Relaxed crystal structures

Zr6MnBi2 (P-62m), relaxed in r2SCAN:
{"group": "P-62m", "cell": {"a": 7.86, "c": 3.814}, "sites": [["Zr", "3f", 0.3936, 0, 0], ["Zr", "3g", 0.7616, 0, 0.5], ["Mn", "1a", 0, 0, 0], ["Bi", "2d", "1/3", "2/3", 0.5]]}

Zr5MnSb3 (P-62m), relaxed in r2SCAN:
{"group": "P-62m", "cell": {"a": 8.69, "c": 5.824}, "sites": [["Zr", "3f", 0.2553, 0, 0], ["Zr", "3g", 0.7142, 0, 0.5], ["Zr", "4h", "1/3", "2/3", 0.2519], ["Mn", "2e", 0, 0, 0.2843], ["Sb", "3f", 0.6093, 0, 0], ["Sb", "3g", 0.3726, 0, 0.5]]}

Zr2MnAl3 (P63/mmc), relaxed in r2SCAN:
{"group": "P6_3/mmc", "cell": {"a": 5.32, "c": 8.574}, "sites": [["Zr", "4f", "1/3", "2/3", 0.0606], ["Mn", "2a", 0, 0, 0], ["Al", "6h", 0.8313, 0.6626, 0.25]]}

Zr2MnGe2 (P4/mbm), relaxed in r2SCAN:
{"group": "P4/mbm", "cell": {"a": 6.776, "c": 3.926}, "sites": [["Zr", "4h", 0.1727, 0.6727, 0.5], ["Mn", "2a", 0, 0, 0], ["Ge", "4g", 0.3681, 0.8681, 0]]}

Zr3MnSb5 (P63/mcm), relaxed in r2SCAN:
{"group": "P6_3/mcm", "cell": {"a": 8.95, "c": 5.907}, "sites": [["Sb", "4d", "1/3", "2/3", 0], ["Sb", "6g", 0.2713, 0, 0.25], ["Zr", "6g", 0.6205, 0, 0.25], ["Mn", "2b", 0, 0, 0]]}

MnZr3N4 (Pm-3m), relaxed in r2SCAN:
{"group": "Pm-3m", "cell": {"a": 4.547}, "sites": [["Mn", "1a", 0, 0, 0], ["Zr", "3c", 0, 0.5, 0.5], ["N", "3d", 0.5, 0, 0], ["N", "1b", 0.5, 0.5, 0.5]]}

Mn2Zr5N8 (I4/mmm), relaxed in r2SCAN:
{"group": "I4/mmm", "cell": {"a": 6.413, "c": 8.878}, "sites": [["Zr", "2b", 0, 0, 0.5], ["Zr", "8f", 0.25, 0.25, 0.25], ["Mn", "4c", 0, 0.5, 0], ["N", "8h", 0.2607, 0.2607, 0], ["N", "4e", 0, 0, 0.2562], ["N", "4d", 0, 0.5, 0.25]]}

Mn2Zr6N7 (P4/mmm), relaxed in r2SCAN:
{"group": "P4/mmm", "cell": {"a": 4.556, "c": 8.935}, "sites": [["Mn", "2f", 0, 0.5, 0], ["Zr", "2g", 0, 0, 0.2324], ["Zr", "2h", 0.5, 0.5, 0.2483], ["Zr", "2e", 0, 0.5, 0.5], ["N", "1a", 0, 0, 0], ["N", "4i", 0, 0.5, 0.2418], ["N", "1b", 0, 0, 0.5], ["N", "1d", 0.5, 0.5, 0.5]]}

Zr5MnSn3 (P63/mcm), relaxed in r2SCAN:
{"group": "P6_3/mcm", "cell": {"a": 8.709, "c": 5.903}, "sites": [["Zr", "4d", "1/3", "2/3", 0], ["Zr", "6g", 0.2759, 0, 0.25], ["Sn", "6g", 0.6197, 0, 0.25], ["Mn", "2b", 0, 0, 0]]}

Zr5MnGa3 (P63/mcm), relaxed in r2SCAN:
{"group": "P6_3/mcm", "cell": {"a": 8.373, "c": 5.74}, "sites": [["Zr", "4d", "1/3", "2/3", 0], ["Zr", "6g", 0.313, 0, 0.25], ["Ga", "6g", 0.6484, 0, 0.25], ["Mn", "2b", 0, 0, 0]]}

Zr5MnIn3 (P63/mcm), relaxed in r2SCAN:
{"group": "P6_3/mcm", "cell": {"a": 8.728, "c": 5.961}, "sites": [["Zr", "4d", "1/3", "2/3", 0], ["Zr", "6g", 0.3099, 0, 0.25], ["In", "6g", 0.6458, 0, 0.25], ["Mn", "2b", 0, 0, 0]]}

Zr5MnGe3 (P-62m), relaxed in r2SCAN:
{"group": "P-62m", "cell": {"a": 8.327, "c": 5.685}, "sites": [["Zr", "3f", 0.2856, 0, 0], ["Zr", "3g", 0.7005, 0, 0.5], ["Zr", "4h", "1/3", "2/3", 0.25], ["Mn", "2e", 0, 0, 0.2788], ["Ge", "3f", 0.627, 0, 0], ["Ge", "3g", 0.3626, 0, 0.5]]}

Zr5MnTl3 (P63/mcm), relaxed in r2SCAN:
{"group": "P6_3/mcm", "cell": {"a": 8.771, "c": 5.958}, "sites": [["Zr", "4d", "1/3", "2/3", 0], ["Zr", "6g", 0.2907, 0, 0.25], ["Tl", "6g", 0.6304, 0, 0.25], ["Mn", "2b", 0, 0, 0]]}

Zr5MnAl3 (P63/mcm), relaxed in r2SCAN:
{"group": "P6_3/mcm", "cell": {"a": 8.443, "c": 5.808}, "sites": [["Zr", "4d", "1/3", "2/3", 0], ["Zr", "6g", 0.3132, 0, 0.25], ["Al", "6g", 0.6492, 0, 0.25], ["Mn", "2b", 0, 0, 0]]}

Zr5MnPb3 (P63/mcm), relaxed in r2SCAN:
{"group": "P6_3/mcm", "cell": {"a": 8.808, "c": 5.898}, "sites": [["Zr", "4d", "1/3", "2/3", 0], ["Zr", "6g", 0.2472, 0, 0.25], ["Pb", "6g", 0.6073, 0, 0.25], ["Mn", "2b", 0, 0, 0]]}
